Relaxed structures from a DFT study of the reaction O-SiH(NMe2)2* + NH2 → O-Si(NMe2)2* + NH3 (hydrogen abstraction by a radical; following O-H* + SiH(NMe2)3 → O-SiH(NMe2)2* + HNMe2; the grafted Si is bonded to one O of the surface) on α-cristobalite SiO2(101) with 4.9 single silanols per nm²

They can include metastable forms, forms that only their symmetry keeps from distorting, and reference structures, such as a clean host or a free molecule. Many lattices were held, and may come from another functional. Learned potentials proposed many of the starting structures, and made any amorphous part.

A slab (4 C, 27 H, 2 N, 64 O and 33 Si atoms, net moment 1 μB), relaxed in r2SCAN+rVV10 with the first 40 atoms held:
130
Lattice="12.8567 0 0 -2.0524 12.6918 0 0 0 25" pbc="T T F"
H 7.08 2.814 6
H 3.353 5.987 6
H -0.375 9.16 6
H 8.755 12.333 6
H 1.73 0.184 6.474
H 10.859 3.357 6.474
H 7.132 6.53 6.474
H 3.405 9.703 6.474
O 5.86 1.102 7.332
O 2.133 4.275 7.332
O 11.262 7.448 7.332
O 7.535 10.621 7.332
Si 6.589 2.542 7.355
Si 2.862 5.715 7.355
Si -0.866 8.888 7.355
Si 8.264 12.061 7.355
Si 2.254 0.295 7.843
O 9.267 0.518 7.774
Si 11.383 3.467 7.843
O 5.539 3.691 7.774
Si 7.656 6.64 7.843
O 1.812 6.864 7.774
Si 3.929 9.813 7.843
O 10.941 10.037 7.774
O 0 2.816 7.898
O 9.129 5.989 7.898
O 5.402 9.162 7.898
O 1.675 12.335 7.898
Si 5.232 0.017 8.345
O 2.383 1.84 8.29
Si 1.505 3.19 8.345
O 11.512 5.013 8.29
Si 10.634 6.363 8.345
O 7.785 8.186 8.29
Si 6.907 9.536 8.345
O 4.058 11.358 8.29
O 7.806 2.577 8.414
O 4.078 5.75 8.414
O 0.351 8.923 8.414
O 9.481 12.096 8.414
Si 1.651 8.063 8.849
Si 9.104 1.718 8.86
O 10.407 2.674 8.865
Si 5.379 4.891 8.851
O 6.68 5.85 8.864
O 2.951 9.023 8.866
Si 10.786 11.238 8.856
O -0.775 12.201 8.864
O 5.222 0.72 9.786
O 1.525 3.833 9.825
O 10.65 7.011 9.822
O 6.885 10.186 9.826
O 5.196 4.304 10.345
O 1.459 7.459 10.335
O 8.918 1.153 10.368
O 10.653 10.652 10.359
Si 4.539 0.533 11.224
O 9.149 5.4 11.249
O 1.725 11.792 11.247
O -0.003 2.246 11.253
Si 0.827 3.638 11.261
Si 9.957 6.806 11.259
O 5.426 8.6 11.323
Si 6.232 10.004 11.29
O 3.516 1.735 11.545
O -0.164 4.881 11.557
O 8.963 8.039 11.57
O 5.228 11.23 11.623
Si 9.368 1.395 11.911
Si 5.644 4.565 11.88
Si 1.925 7.721 11.863
Si -1.763 10.919 11.9
O 2.06 9.304 12.14
O 10.834 0.792 12.202
O 9.486 2.97 12.249
O 7.107 3.954 12.179
O 5.773 6.141 12.19
O 3.38 7.098 12.157
O -0.283 10.365 12.249
O -1.689 12.501 12.204
O 5.743 0.617 12.294
Si 12.388 1.177 12.387
O 1.958 3.653 12.419
Si 8.654 4.347 12.387
O 11.109 6.823 12.398
Si 4.924 7.498 12.408
O 7.427 10.033 12.382
Si 1.292 10.701 12.367
Si -0.409 5.976 12.728
Si 8.741 9.155 12.73
Si 4.945 12.38 12.73
Si 3.304 2.81 12.752
O 4.57 3.819 12.832
O 0.845 6.997 12.832
O 10.025 10.138 12.834
O 8.304 0.634 12.876
O 1.748 11.293 13.801
O -0.184 1.824 13.858
O 8.905 5.022 13.852
O 5.108 8.066 13.915
O -0.743 5.227 14.137
O 8.397 8.422 14.144
O 4.456 11.714 14.123
H 0.738 1.774 14.155
O 3.006 2.064 14.153
H 9.822 4.997 14.164
H 6.009 8.27 14.199
H -0.326 4.373 14.3
H 8.735 7.528 14.276
H 3.662 1.407 14.528
Si 2.981 11.569 14.844
H -0.914 12.086 14.892
H 6.486 1.425 15.025
H 1.503 9.1 15.056
H 2.997 8.238 15.478
N 4.707 0.423 15.575
C 5.769 1.395 15.845
C 2.3 9.024 15.797
H 5.33 2.394 15.944
N 2.971 10.303 15.959
H 0.846 12.412 16.411
C 3.721 0.395 16.663
H 1.844 8.716 16.747
H 6.312 1.17 16.773
H 3.305 1.398 16.808
H 4.771 9.551 16.789
C 3.985 10.291 16.997
H 4.467 11.271 17.078
H 4.164 0.059 17.61
H 3.542 10.052 17.972

A slab (4 C, 27 H, 2 N, 64 O and 33 Si atoms, net moment 1 μB), relaxed in r2SCAN+rVV10 with the first 40 atoms held:
130
Lattice="12.8567 0 0 -2.0524 12.6918 0 0 0 25" pbc="T T F"
H 7.08 2.814 6
H 3.353 5.987 6
H -0.375 9.16 6
H 8.755 12.333 6
H 1.73 0.184 6.474
H 10.859 3.357 6.474
H 7.132 6.53 6.474
H 3.405 9.703 6.474
O 5.86 1.102 7.332
O 2.133 4.275 7.332
O 11.262 7.448 7.332
O 7.535 10.621 7.332
Si 6.589 2.542 7.355
Si 2.862 5.715 7.355
Si -0.866 8.888 7.355
Si 8.264 12.061 7.355
Si 2.254 0.295 7.843
O 9.267 0.518 7.774
Si 11.383 3.467 7.843
O 5.539 3.691 7.774
Si 7.656 6.64 7.843
O 1.812 6.864 7.774
Si 3.929 9.813 7.843
O 10.941 10.037 7.774
O 0 2.816 7.898
O 9.129 5.989 7.898
O 5.402 9.162 7.898
O 1.675 12.335 7.898
Si 5.232 0.017 8.345
O 2.383 1.84 8.29
Si 1.505 3.19 8.345
O 11.512 5.013 8.29
Si 10.634 6.363 8.345
O 7.785 8.186 8.29
Si 6.907 9.536 8.345
O 4.058 11.358 8.29
O 7.806 2.577 8.414
O 4.078 5.75 8.414
O 0.351 8.923 8.414
O 9.481 12.096 8.414
Si 1.651 8.063 8.849
Si 9.105 1.718 8.859
O 10.407 2.675 8.864
Si 5.379 4.891 8.851
O 6.679 5.851 8.862
O 2.951 9.023 8.865
Si 10.786 11.238 8.856
O -0.775 12.2 8.863
O 5.22 0.716 9.788
O 1.528 3.838 9.822
O 10.651 7.018 9.819
O 6.883 10.191 9.823
O 5.2 4.303 10.343
O 1.46 7.458 10.335
O 8.924 1.153 10.367
O 10.655 10.652 10.36
Si 4.536 0.548 11.229
O 9.141 5.416 11.241
O -0.005 2.26 11.253
Si 0.828 3.65 11.258
Si 9.955 6.818 11.254
O 5.409 8.622 11.32
Si 6.224 10.02 11.286
O 1.717 11.811 11.271
O 3.523 1.76 11.54
O -0.162 4.897 11.543
O 8.962 8.053 11.564
O 5.229 11.254 11.617
Si 9.371 1.409 11.908
Si 5.644 4.58 11.877
Si 1.92 7.728 11.864
Si -1.767 10.927 11.902
O 2.052 9.313 12.133
O 10.836 0.811 12.212
O 9.487 2.987 12.23
O 7.107 3.972 12.187
O 5.774 6.16 12.167
O 3.376 7.108 12.163
O -1.694 12.511 12.197
O 5.743 0.637 12.296
O -0.288 10.375 12.26
Si 12.392 1.191 12.389
O 1.958 3.668 12.418
Si 8.656 4.362 12.382
O 11.106 6.831 12.394
Si 4.921 7.511 12.402
O 7.418 10.042 12.378
Si 1.288 10.709 12.381
Si -0.412 5.982 12.721
Si 8.733 9.166 12.725
Si 4.947 12.401 12.727
Si 3.306 2.828 12.753
O 4.568 3.843 12.833
O 0.84 7.004 12.833
O 10.017 10.15 12.833
O 8.304 0.656 12.875
O 8.921 5.032 13.846
O 1.751 11.28 13.822
O -0.168 1.836 13.858
O 5.118 8.07 13.912
O -0.751 5.22 14.123
O 8.382 8.429 14.135
O 4.465 11.733 14.12
H 0.756 1.785 14.151
O 3.01 2.077 14.152
H 9.84 5.001 14.151
H 6.023 8.273 14.186
H -0.332 4.365 14.28
H 8.742 7.546 14.279
H 3.662 1.42 14.535
Si 2.996 11.565 14.847
H -0.937 11.927 14.89
H 6.465 1.451 15.028
H 1.495 9.119 15.129
H 2.99 8.224 15.476
N 4.706 0.417 15.582
C 2.328 9.027 15.828
C 5.769 1.385 15.864
N 3.037 10.288 15.949
H 5.326 2.376 16.012
H 0.86 12.381 16.429
H 4.879 9.486 16.625
C 3.733 0.366 16.681
H 6.337 1.13 16.77
H 3.31 1.363 16.845
H 1.917 8.73 16.802
C 4.13 10.24 16.905
H 4.639 11.207 16.96
H 4.191 0.021 17.619
H 3.759 9.996 17.909

A slab (4 C, 27 H, 2 N, 64 O and 33 Si atoms, net moment 1 μB), relaxed in r2SCAN+rVV10 with the first 40 atoms held:
130
Lattice="12.8567 0 0 -2.0524 12.6918 0 0 0 25" pbc="T T F"
H 7.08 2.814 6
H 3.353 5.987 6
H -0.375 9.16 6
H 8.755 12.333 6
H 1.73 0.184 6.474
H 10.859 3.357 6.474
H 7.132 6.53 6.474
H 3.405 9.703 6.474
O 5.86 1.102 7.332
O 2.133 4.275 7.332
O 11.262 7.448 7.332
O 7.535 10.621 7.332
Si 6.589 2.542 7.355
Si 2.862 5.715 7.355
Si -0.866 8.888 7.355
Si 8.264 12.061 7.355
Si 2.254 0.295 7.843
O 9.267 0.518 7.774
Si 11.383 3.467 7.843
O 5.539 3.691 7.774
Si 7.656 6.64 7.843
O 1.812 6.864 7.774
Si 3.929 9.813 7.843
O 10.941 10.037 7.774
O 0 2.816 7.898
O 9.129 5.989 7.898
O 5.402 9.162 7.898
O 1.675 12.335 7.898
Si 5.232 0.017 8.345
O 2.383 1.84 8.29
Si 1.505 3.19 8.345
O 11.512 5.013 8.29
Si 10.634 6.363 8.345
O 7.785 8.186 8.29
Si 6.907 9.536 8.345
O 4.058 11.358 8.29
O 7.806 2.577 8.414
O 4.078 5.75 8.414
O 0.351 8.923 8.414
O 9.481 12.096 8.414
Si 9.107 1.721 8.848
O 10.409 2.678 8.865
Si 5.377 4.889 8.853
O 6.679 5.847 8.867
Si 1.652 8.068 8.861
O 2.958 9.019 8.865
Si 10.777 11.238 8.851
O -0.773 12.189 8.868
O 5.277 0.662 9.817
O 1.539 3.828 9.826
O 10.665 6.999 9.825
O 6.89 10.168 9.834
O 8.928 1.147 10.347
O 5.184 4.282 10.341
O 10.53 10.671 10.342
O 1.466 7.54 10.381
Si 4.592 0.375 11.244
O 0.088 2.146 11.224
O 9.171 5.343 11.219
O 1.782 11.637 11.183
Si 0.873 3.564 11.266
Si 9.98 6.748 11.258
O 5.491 8.5 11.304
Si 6.262 9.926 11.301
O 3.546 1.568 11.559
O -0.143 4.772 11.604
O 8.973 7.961 11.592
O 5.245 11.121 11.688
Si 9.409 1.373 11.875
Si 5.647 4.48 11.88
Si 1.919 7.731 11.93
Si 11.056 10.854 11.862
O -0.326 10.228 11.998
O 10.874 0.752 12.136
O 7.129 3.889 12.139
O 9.533 2.94 12.25
O 5.742 6.045 12.246
O 3.389 7.113 12.178
O -1.669 12.415 12.268
O 5.745 0.422 12.377
Si 12.425 1.112 12.369
O 2.028 3.561 12.401
Si 8.67 4.3 12.362
O 11.132 6.74 12.395
Si 4.949 7.441 12.413
O 2.017 9.282 12.384
O 7.455 9.961 12.393
Si 1.186 10.674 12.357
Si 3.34 2.666 12.732
Si -0.392 5.893 12.748
Si 8.758 9.077 12.75
O 8.345 0.614 12.821
O 4.612 3.665 12.827
O 0.862 6.91 12.848
O 10.04 10.059 12.843
Si 5.032 12.295 12.781
O 1.268 11.511 13.736
O -0.195 1.81 13.827
O 8.891 4.993 13.826
O 5.184 8.034 13.905
H 3.21 0.928 14.112
O 3.03 1.884 14.129
H 0.714 1.762 14.158
H 9.803 4.965 14.153
O -0.733 5.156 14.163
H 6.098 8.197 14.177
O 8.413 8.341 14.161
H -0.4 4.257 14.277
H 8.711 7.429 14.266
O 4.807 11.682 14.251
H 6.434 1.694 14.379
H 1.918 11.274 14.492
H 3.603 9.177 15.068
C 6.375 1.929 15.44
H 1.871 9.062 15.431
H 5.574 2.67 15.559
H 7.321 2.396 15.746
C 2.827 9.473 15.775
N 2.729 10.94 15.847
Si 4.277 11.807 15.792
N 6.073 0.75 16.235
H 0.755 10.908 16.546
H 3.058 9.035 16.754
C 1.717 11.352 16.824
H 1.61 12.438 16.817
C 5.915 1.068 17.646
H 5.045 1.719 17.8
H 1.961 11.02 17.842
H 6.801 1.585 18.041
H 5.772 0.159 18.237
